Relaxed structures: BeLa3PS4

Biaxial strain was applied to BeLa3PS4 in the (111) plane. Positive strain is tensile. Indices refer to the conventional cell of the ordered crystal (P-43m). The atoms and the rest of the lattice relaxed, so that the only stress is the imposed one.

BeLa3PS4 (P-43m), relaxed in PBEsol (VASP):
{"group": "P-43m", "cell": {"a": 6.074}, "sites": [["Be", "1b", 0.5, 0.5, 0.5], ["La", "3d", 0, 0, 0.5], ["P", "1a", 0, 0, 0], ["S", "4e", 0.3019, 0.3019, 0.3019]]}

BeLa3PS4 (P-43m), +1.2% biaxial strain in the (111) plane, relaxed in PBEsol (VASP):
{"group": "R3m", "cell": {"a": 8.693, "c": 10.411}, "sites": [["Be", "3a", 0, 0, 0.4988], ["La", "9b", 0.1668, 0.3335, 0.8322], ["P", "3a", 0, 0, 0.0005], ["S", "3a", 0, 0, 0.699], ["S", "9b", 0.2012, 0.4024, 0.1017]]}

BeLa3PS4 (P-43m), +2.4% biaxial strain in the (111) plane, relaxed in PBEsol (VASP):
{"group": "R3m", "cell": {"a": 8.796, "c": 10.304}, "sites": [["Be", "3a", 0, 0, 0.4977], ["La", "9b", 0.1669, 0.3338, 0.831], ["P", "3a", 0, 0, 0.0013], ["S", "3a", 0, 0, 0.7], ["S", "9b", 0.2012, 0.4023, 0.1027]]}

BeLa3PS4 (P-43m), +3.6% biaxial strain in the (111) plane, relaxed in PBEsol (VASP):
{"group": "R3m", "cell": {"a": 8.899, "c": 10.199}, "sites": [["Be", "3a", 0, 0, 0.4967], ["La", "9b", 0.167, 0.334, 0.8298], ["P", "3a", 0, 0, 0.0023], ["S", "3a", 0, 0, 0.7009], ["S", "9b", 0.2012, 0.4023, 0.1036]]}

BeLa3PS4 (P-43m), +3.6% biaxial strain in the (111) plane, other dimensions held, relaxed in PBEsol (VASP):
{"group": "R3m", "cell": {"a": 8.899, "c": 10.52}, "sites": [["Be", "3a", 0, 0, 0.4985], ["La", "9b", 0.1669, 0.3338, 0.8318], ["P", "3a", 0, 0, 0.0014], ["S", "3a", 0, 0, 0.6996], ["S", "9b", 0.2012, 0.4024, 0.1017]]}
